Relaxed structures: Fm-3m CaF2(111) on Fd-3m Si(111)

7 cells of CaF2(111) on 7 of Si(111), with [3-2-1] along [2-31]; the film is strained by +0.1% and +0.1% in the plane and −0.1% along its normal. The learned potential PET-MAD placed the film on the substrate, for up to three pairs of terminations. DFT then relaxed up to 6 Å on each side of the interface, with the rest of the substrate held and the rest of the film rigid, and the same atoms of each slab alone.

The interface (42 Ca, 84 F, 7 H and 112 Si atoms), relaxed in r2SCAN+rVV10:
245
Lattice="-1.9202 9.9774 0 -7.6806 -6.6516 0 0 0 57.6" pbc="T T F"
H -5.749 -3.32 6.823
H -7.669 0.006 6.823
H -3.829 0.006 6.823
H -9.589 3.332 6.823
H -5.749 3.332 6.823
H -1.909 3.332 6.823
H -3.829 6.657 6.823
Si -5.752 -3.322 8.317
Si -7.672 0.004 8.317
Si -3.832 0.004 8.317
Si -9.592 3.33 8.317
Si -5.752 3.33 8.317
Si -1.911 3.33 8.317
Si -3.832 6.655 8.317
Si -7.673 -2.215 9.073
Si -3.833 -2.215 9.073
Si -5.753 1.111 9.073
Si -1.913 1.111 9.073
Si -7.673 4.437 9.073
Si -3.833 4.437 9.073
Si -1.912 7.763 9.073
Si -7.671 -2.214 11.422
Si -3.831 -2.214 11.422
Si -5.751 1.112 11.422
Si -1.911 1.112 11.422
Si -7.671 4.438 11.422
Si -3.831 4.438 11.422
Si -1.911 7.764 11.422
Si -7.671 -4.431 12.201
Si -5.751 -1.106 12.201
Si -1.911 -1.106 12.201
Si -7.671 2.22 12.201
Si -3.831 2.22 12.201
Si -5.751 5.546 12.201
Si -1.91 5.546 12.201
Si -7.681 -4.434 14.548
Si -5.76 -1.109 14.548
Si -1.92 -1.109 14.548
Si -7.681 2.217 14.548
Si -3.84 2.217 14.548
Si -5.76 5.543 14.548
Si -1.92 5.543 14.548
Si -5.76 -3.326 15.332
Si -7.681 0 15.332
Si -3.84 0 15.332
Si 0 0 15.332
Si -5.76 3.326 15.332
Si -1.92 3.326 15.332
Si -3.84 6.652 15.332
Si -5.76 -3.326 17.684
Si -7.681 0 17.684
Si -3.84 0 17.684
Si 0 0 17.684
Si -5.76 3.326 17.684
Si -1.92 3.326 17.684
Si -3.84 6.652 17.684
Si -7.681 -2.217 18.467
Si -3.84 -2.217 18.467
Si -5.76 1.109 18.467
Si -1.92 1.109 18.467
Si -7.681 4.434 18.467
Si -3.84 4.434 18.467
Si -1.92 7.76 18.467
Si -7.681 -2.217 20.819
Si -3.84 -2.217 20.819
Si -5.76 1.109 20.819
Si -1.92 1.109 20.819
Si -7.681 4.434 20.819
Si -3.84 4.434 20.819
Si -1.92 7.76 20.819
Si -7.681 -4.434 21.603
Si -5.76 -1.109 21.603
Si -1.92 -1.109 21.603
Si -7.681 2.217 21.603
Si -3.84 2.217 21.603
Si -5.76 5.543 21.603
Si -1.92 5.543 21.603
Si -7.681 -4.434 23.955
Si -5.76 -1.109 23.955
Si -1.92 -1.109 23.955
Si -7.681 2.217 23.955
Si -3.84 2.217 23.955
Si -5.76 5.543 23.955
Si -1.92 5.543 23.955
Si -5.76 -3.326 24.739
Si -7.681 0 24.739
Si -3.84 0 24.739
Si 0 0 24.739
Si -5.76 3.326 24.739
Si -1.92 3.326 24.739
Si -3.84 6.652 24.739
Si -5.747 -3.319 27.093
Si -7.672 0.014 27.098
Si -3.828 -0.016 27.097
Si -9.577 3.317 27.095
Si -5.769 3.316 27.097
Si -1.915 3.323 27.084
Si -3.845 6.652 27.098
Si -7.681 -2.21 27.846
Si -1.899 1.104 27.846
Si -3.84 4.419 27.848
Si -3.836 -2.221 27.901
Si -5.741 1.101 27.895
Si -7.672 4.447 27.89
Si -1.926 7.753 27.889
Si -7.605 -2.147 30.206
Si -1.863 1.009 30.207
Si -3.923 4.441 30.208
Si -3.823 -2.234 30.257
Si -5.794 1.018 30.273
Si -7.559 4.419 30.263
Si -1.936 7.847 30.266
Si -7.618 -4.411 30.819
Si -3.807 2.158 30.825
Si -1.951 5.555 30.82
Si -7.658 2.212 31.064
Si -5.707 -1.16 31.189
Si -1.958 -1.135 31.178
Si -5.726 5.583 31.206
F -7.635 -4.252 32.56
F -3.666 2.093 32.569
F -2.083 5.476 32.56
F -3.846 -2.21 33.939
F -6.947 0.198 33.991
F -6.315 3.879 34.039
F -2.129 9.258 33.988
Ca -5.026 -4.005 34.141
Ca -4.819 -0.296 34.141
Ca -3.621 7.657 34.143
Ca -8.211 -1.545 34.231
Ca -1.099 1.245 34.218
Ca -7.691 2.219 34.151
Ca -4.165 3.662 34.213
F -1.931 3.339 34.681
F -6.233 -2.206 34.912
F -2.654 -0.144 34.904
F -4.564 5.705 34.909
F -6.709 -5.285 34.971
F -5.097 1.802 34.96
F -1.66 6.859 34.965
F -7.692 2.227 36.419
F -5.07 -3.963 36.511
F -8.265 -1.631 36.527
F -4.761 -0.27 36.51
F -1.151 1.329 36.523
F -4.061 3.659 36.521
F -3.635 7.594 36.511
Ca -6.565 -5.67 37.255
Ca -6.047 -1.954 37.283
Ca -2.533 -0.429 37.281
Ca -5.494 1.878 37.253
Ca -1.933 3.336 37.322
Ca -4.89 5.74 37.279
Ca -1.413 7.155 37.259
F -6.903 0.169 38.039
F -6.301 3.939 38.039
F -2.188 9.229 38.04
F -7.401 -3.658 38.062
F -3.85 -2.206 38.099
F -3.335 1.593 38.064
F -2.739 5.423 38.063
F -6.595 -5.69 39.619
F -6.046 -1.889 39.619
F -2.48 -0.464 39.619
F -5.498 1.912 39.619
F -1.932 3.337 39.619
F -4.949 5.712 39.619
F -1.383 7.138 39.619
Ca -7.418 -3.631 40.402
Ca -3.852 -2.206 40.402
Ca -6.869 0.169 40.402
Ca -3.303 1.595 40.402
Ca -6.321 3.97 40.402
Ca -2.755 5.396 40.402
Ca -2.206 9.197 40.402
F -5.223 -3.948 41.185
F -8.241 -1.573 41.185
F -4.675 -0.147 41.185
F -1.109 1.278 41.185
F -7.692 2.228 41.185
F -4.126 3.654 41.185
F -3.578 7.455 41.185
F -7.418 -3.631 42.751
F -3.852 -2.206 42.751
F -6.869 0.169 42.751
F -3.303 1.595 42.751
F -6.321 3.97 42.751
F -2.755 5.396 42.751
F -2.206 9.197 42.751
Ca -5.223 -3.948 43.533
Ca -8.241 -1.573 43.533
Ca -4.675 -0.147 43.533
Ca -1.109 1.278 43.533
Ca -7.692 2.228 43.533
Ca -4.126 3.654 43.533
Ca -3.578 7.455 43.533
F -6.595 -5.69 44.316
F -6.046 -1.889 44.316
F -2.48 -0.464 44.316
F -5.498 1.912 44.316
F -1.932 3.337 44.316
F -4.949 5.712 44.316
F -1.383 7.138 44.316
F -5.223 -3.95 45.887
F -8.241 -1.575 45.887
F -4.675 -0.149 45.887
F -1.109 1.276 45.887
F -7.692 2.226 45.887
F -4.126 3.652 45.887
F -3.577 7.453 45.887
Ca -6.599 -5.691 46.675
Ca -6.05 -1.891 46.675
Ca -2.484 -0.465 46.675
Ca -5.502 1.91 46.675
Ca -1.935 3.336 46.675
Ca -4.953 5.711 46.675
Ca -1.387 7.137 46.675
F -7.419 -3.634 47.458
F -3.853 -2.209 47.458
F -6.87 0.167 47.458
F -3.304 1.592 47.458
F -6.322 3.968 47.458
F -2.756 5.393 47.458
F -2.207 9.194 47.458
F -6.59 -5.692 49
F -6.042 -1.891 49
F -2.476 -0.466 49
F -5.493 1.91 49
F -1.927 3.335 49
F -4.944 5.71 49
F -1.379 7.136 49
Ca -7.416 -3.636 49.789
Ca -3.85 -2.21 49.789
Ca -6.868 0.165 49.789
Ca -3.302 1.591 49.789
Ca -6.319 3.966 49.789
Ca -2.753 5.391 49.789
Ca -2.204 9.192 49.789
F -5.22 -3.951 50.598
F -8.238 -1.575 50.598
F -4.672 -0.15 50.598
F -1.106 1.276 50.598
F -7.689 2.226 50.598
F -4.123 3.651 50.598
F -3.575 7.452 50.598

The strained slab of Fm-3m CaF2(111) alone (42 Ca and 84 F atoms), relaxed in r2SCAN+rVV10:
126
Lattice="-1.9202 9.9774 0 -7.6806 -6.6516 0 0 0 30.72" pbc="T T F"
F -7.431 -3.63 6.755
F -3.865 -2.205 6.756
F -6.882 0.171 6.756
F -3.317 1.596 6.755
F -6.335 3.972 6.755
F -2.768 5.397 6.754
F -2.219 9.197 6.755
Ca -5.238 -3.946 7.55
Ca -8.254 -1.571 7.55
Ca -4.688 -0.146 7.549
Ca -1.123 1.279 7.55
Ca -7.706 2.23 7.549
Ca -4.14 3.655 7.55
Ca -3.591 7.455 7.549
F -6.609 -5.689 8.336
F -6.06 -1.888 8.336
F -2.493 -0.463 8.336
F -5.511 1.913 8.336
F -1.946 3.338 8.335
F -4.963 5.713 8.336
F -1.396 7.138 8.336
F -5.238 -3.947 9.877
F -8.255 -1.572 9.878
F -4.689 -0.147 9.877
F -1.124 1.279 9.878
F -7.707 2.229 9.877
F -4.14 3.655 9.878
F -3.592 7.456 9.877
Ca -6.61 -5.689 10.666
Ca -6.061 -1.888 10.666
Ca -2.495 -0.463 10.666
Ca -5.512 1.913 10.666
Ca -1.946 3.338 10.666
Ca -4.964 5.714 10.666
Ca -1.398 7.139 10.666
F -7.432 -3.631 11.445
F -3.866 -2.205 11.445
F -6.884 0.17 11.445
F -3.318 1.596 11.445
F -6.335 3.971 11.445
F -2.769 5.397 11.445
F -2.221 9.198 11.445
F -6.611 -5.689 13.011
F -6.062 -1.888 13.011
F -2.496 -0.463 13.011
F -5.514 1.912 13.011
F -1.948 3.338 13.011
F -4.965 5.713 13.011
F -1.399 7.139 13.011
Ca -7.434 -3.631 13.794
Ca -3.868 -2.205 13.794
Ca -6.885 0.17 13.794
Ca -3.319 1.596 13.794
Ca -6.336 3.971 13.794
Ca -2.771 5.397 13.794
Ca -2.222 9.198 13.794
F -5.239 -3.947 14.577
F -8.257 -1.572 14.577
F -4.691 -0.146 14.577
F -1.125 1.279 14.577
F -7.708 2.229 14.577
F -4.142 3.655 14.577
F -3.593 7.455 14.577
F -7.434 -3.631 16.143
F -3.868 -2.205 16.143
F -6.885 0.17 16.143
F -3.319 1.596 16.143
F -6.336 3.971 16.143
F -2.771 5.397 16.143
F -2.222 9.198 16.143
Ca -5.239 -3.947 16.926
Ca -8.257 -1.572 16.926
Ca -4.691 -0.146 16.926
Ca -1.125 1.279 16.926
Ca -7.708 2.229 16.926
Ca -4.142 3.655 16.926
Ca -3.593 7.455 16.926
F -6.611 -5.689 17.709
F -6.062 -1.888 17.709
F -2.496 -0.463 17.709
F -5.514 1.912 17.709
F -1.948 3.338 17.709
F -4.965 5.713 17.709
F -1.399 7.139 17.709
F -5.239 -3.949 19.28
F -8.256 -1.574 19.28
F -4.69 -0.148 19.28
F -1.124 1.277 19.28
F -7.708 2.227 19.28
F -4.142 3.653 19.28
F -3.593 7.454 19.28
Ca -6.615 -5.691 20.067
Ca -6.066 -1.89 20.067
Ca -2.5 -0.464 20.067
Ca -5.517 1.911 20.067
Ca -1.951 3.337 20.067
Ca -4.969 5.712 20.067
Ca -1.403 7.138 20.067
F -7.434 -3.633 20.851
F -3.869 -2.208 20.851
F -6.886 0.168 20.851
F -3.32 1.593 20.851
F -6.337 3.969 20.851
F -2.771 5.394 20.851
F -2.223 9.195 20.851
F -6.606 -5.691 22.393
F -6.058 -1.89 22.393
F -2.491 -0.465 22.393
F -5.509 1.911 22.393
F -1.943 3.336 22.393
F -4.96 5.711 22.393
F -1.394 7.137 22.393
Ca -7.432 -3.635 23.182
Ca -3.866 -2.209 23.182
Ca -6.883 0.166 23.182
Ca -3.317 1.592 23.182
Ca -6.335 3.967 23.182
Ca -2.769 5.392 23.182
Ca -2.22 9.193 23.182
F -5.236 -3.95 23.991
F -8.254 -1.574 23.991
F -4.687 -0.149 23.991
F -1.121 1.277 23.991
F -7.705 2.227 23.991
F -4.139 3.652 23.991
F -3.59 7.453 23.991
